Relaxed crystal structures

AgSe2 (Pa-3), relaxed in r2SCAN:
{"group": "Pa-3", "cell": {"a": 6.518}, "sites": [["Ag", "4a", 0, 0, 0], ["Se", "8c", 0.3976, 0.3976, 0.3976]]}

NbSe2 (P63/mmc), relaxed in r2SCAN:
{"group": "P6_3/mmc", "cell": {"a": 3.49, "c": 13.368}, "sites": [["Nb", "2b", 0, 0, 0.25], ["Se", "4f", "1/3", "2/3", 0.1254]]}

RhSe2 (Pa-3), relaxed in r2SCAN:
{"group": "Pa-3", "cell": {"a": 6.049}, "sites": [["Rh", "4a", 0, 0, 0], ["Se", "8c", 0.3779, 0.3779, 0.3779]]}

TaSe2 (P63/mmc), relaxed in r2SCAN:
{"group": "P6_3/mmc", "cell": {"a": 3.472, "c": 13.457}, "sites": [["Ta", "2b", 0, 0, 0.25], ["Se", "4f", "1/3", "2/3", 0.1264]]}

PdSe2 (Pa-3), relaxed in r2SCAN:
{"group": "Pa-3", "cell": {"a": 6.237}, "sites": [["Pd", "4a", 0, 0, 0], ["Se", "8c", 0.3893, 0.3893, 0.3893]]}

PdSe2 (Pnnm), relaxed in r2SCAN:
{"group": "Pnnm", "cell": {"a": 5.123, "b": 6.14, "c": 3.969}, "sites": [["Pd", "2a", 0, 0, 0], ["Se", "4g", 0.1899, 0.3861, 0]]}

TaSe2 (P-3m1), relaxed in r2SCAN:
{"group": "P-3m1", "cell": {"a": 3.505, "c": 6.552}, "sites": [["Ta", "1a", 0, 0, 0], ["Se", "2d", "1/3", "2/3", 0.2486]]}

TaSe2 (C2/m), relaxed in r2SCAN:
{"group": "C2/m", "cell": {"a": 18.294, "b": 3.507, "c": 9.001, "beta": 133.71}, "sites": [["Ta", "2a", 0, 0, 0], ["Ta", "4i", 0.6531, 0, 1], ["Se", "4i", 0.6404, 0, 0.2606], ["Se", "4i", 0.9788, 0, 0.2616], ["Se", "4i", 0.2982, 0, 0.2248]]}

PdSe2 (P-3m1), relaxed in PBEsol:
{"group": "P-3m1", "cell": {"a": 3.752, "c": 4.718}, "sites": [["Pd", "1a", 0, 0, 0], ["Se", "2d", "1/3", "2/3", 0.2708]]}

AgSe2 (Pnnm), relaxed in PBEsol:
{"group": "Pnnm", "cell": {"a": 5.191, "b": 6.476, "c": 4.019}, "sites": [["Ag", "2a", 0, 0, 0], ["Se", "4g", 0.1789, 0.3917, 0]]}

AuSe2 (Pa-3), relaxed in r2SCAN:
{"group": "Pa-3", "cell": {"a": 6.495}, "sites": [["Au", "4a", 0, 0, 0], ["Se", "8c", 0.3964, 0.3964, 0.3964]]}
